Relaxed structures: R-3m Y2C(0001) on I4/mmm Mn2Au(110)

7 cells of Y2C(0001) on 4 of Mn2Au(110), with [5-4-10] along [1-10]; the film is strained by +2.2% and −2.1% in the plane and +0.2% along its normal. The learned potential PET-MAD placed the film on the substrate, for up to three pairs of terminations. DFT then relaxed up to 6 Å on each side of the interface, with the rest of the substrate held and the rest of the film rigid, and the same atoms of each slab alone.

The interface (20 Au, 14 C, 40 Mn and 28 Y atoms), relaxed in r2SCAN+rVV10:
102
Lattice="9.3513 0 0 -4.6756 8.4534 0 0 0 34.56" pbc="T T F"
Au 0 0 6.828
Au 4.676 0 6.828
Mn 2.338 1.426 6.828
Mn 7.013 1.426 6.828
Mn 0 2.801 6.828
Mn 4.676 2.801 6.828
Au -2.338 4.227 6.828
Au 2.338 4.227 6.828
Mn 0 5.653 6.828
Mn 4.676 5.653 6.828
Mn -2.338 7.027 6.828
Mn 2.338 7.027 6.828
Au 2.338 0 9.165
Au 7.014 0 9.165
Mn 0 1.426 9.165
Mn 4.676 1.426 9.165
Mn 2.338 2.801 9.165
Mn 7.013 2.801 9.165
Au 0 4.227 9.165
Au 4.676 4.227 9.165
Mn -2.338 5.653 9.165
Mn 2.338 5.653 9.165
Mn 0 7.027 9.165
Mn 4.676 7.027 9.165
Au 0 0 11.503
Au 4.676 0 11.503
Mn 2.338 1.426 11.503
Mn 7.013 1.426 11.503
Mn 0 2.801 11.503
Mn 4.676 2.801 11.503
Au -2.338 4.227 11.503
Au 2.338 4.227 11.503
Mn 0 5.653 11.503
Mn 4.676 5.653 11.503
Mn -2.338 7.027 11.503
Mn 2.338 7.027 11.503
Au 2.326 0.006 13.836
Au 7.016 0.016 13.811
Au 0.005 4.208 13.77
Mn -2.337 5.631 13.845
Mn 2.35 5.652 13.84
Mn -0.006 7.042 13.81
Mn -0.004 1.406 13.887
Mn 4.67 1.417 13.881
Mn 2.351 2.82 13.876
Mn 7.013 2.813 13.866
Au 4.68 4.226 13.851
Mn 4.668 7.057 13.883
Mn -0.013 5.653 15.971
Mn 7.015 1.393 16.142
Mn 0.05 2.844 16.099
Mn 4.672 5.646 16.149
Mn -2.337 6.983 16.098
Mn 2.304 7.074 16.075
Mn 2.346 1.43 16.163
Mn 4.66 2.825 16.218
Au -2.261 4.202 16.314
Au 2.318 4.318 16.307
Au -0.067 8.406 16.282
Au 0.008 0.001 16.458
Y -0.072 5.645 18.949
Y 5.258 0.834 18.957
Y -0.74 2 18.968
Y 2.633 3.238 18.962
Y 5.946 4.401 18.972
Y 3.3 6.859 18.969
Y -2.759 8.066 18.987
C 3.247 1.188 20.332
C 6.639 2.408 20.341
C 0.588 3.636 20.287
C 3.931 4.867 20.335
C -2.068 6.044 20.303
C 1.258 7.247 20.289
C 9.281 0.001 20.35
Y 7.266 0.406 21.647
Y 1.255 1.632 21.647
Y 4.602 2.829 21.635
Y -1.402 4.036 21.642
Y 1.921 5.249 21.63
Y -0.739 7.656 21.636
Y 5.275 6.447 21.652
Y 3.318 1.158 25.048
Y 6.657 2.366 25.048
Y 0.646 3.573 25.048
Y 3.986 4.781 25.048
Y -2.026 5.989 25.048
Y 1.314 7.196 25.048
Y 4.654 8.404 25.048
C 7.316 0.354 26.43
C 1.304 1.562 26.43
C 4.644 2.769 26.43
C -1.368 3.977 26.43
C 1.972 5.184 26.43
C 5.312 6.392 26.43
C -0.7 7.6 26.43
Y 5.313 0.755 27.727
Y -0.699 1.963 27.727
Y 2.641 3.17 27.727
Y 5.981 4.378 27.727
Y -0.031 5.586 27.727
Y 3.309 6.793 27.727
Y -2.702 8.001 27.727

The strained slab of R-3m Y2C(0001) alone (14 C and 28 Y atoms), relaxed in r2SCAN+rVV10:
42
Lattice="9.3513 0 0 -4.6756 8.4534 0 0 0 22.4" pbc="T T F"
Y 5.274 0.855 6.906
Y -0.738 2.063 6.906
Y 2.602 3.27 6.906
Y 5.941 4.478 6.906
Y -0.07 5.685 6.906
Y 3.27 6.893 6.906
Y -2.742 8.101 6.906
C 9.278 0.052 8.114
C 3.266 1.26 8.114
C 6.606 2.468 8.114
C 0.595 3.675 8.114
C 3.934 4.883 8.114
C -2.077 6.091 8.114
C 1.263 7.298 8.114
Y 7.271 0.444 9.573
Y 1.26 1.652 9.573
Y 4.6 2.859 9.573
Y -1.412 4.067 9.573
Y 1.928 5.275 9.573
Y 5.268 6.482 9.573
Y -0.744 7.69 9.573
Y 9.291 0.012 12.884
Y 3.28 1.22 12.884
Y 6.62 2.427 12.884
Y 0.608 3.635 12.884
Y 3.948 4.842 12.884
Y -2.064 6.05 12.884
Y 1.276 7.258 12.884
C 7.278 0.416 14.266
C 1.266 1.623 14.266
C 4.606 2.831 14.266
C -1.406 4.038 14.266
C 1.934 5.246 14.266
C 5.274 6.454 14.266
C -0.738 7.661 14.266
Y 5.275 0.817 15.563
Y -0.737 2.024 15.563
Y 2.603 3.232 15.563
Y 5.943 4.439 15.563
Y -0.069 5.647 15.563
Y 3.271 6.855 15.563
Y -2.74 8.062 15.563
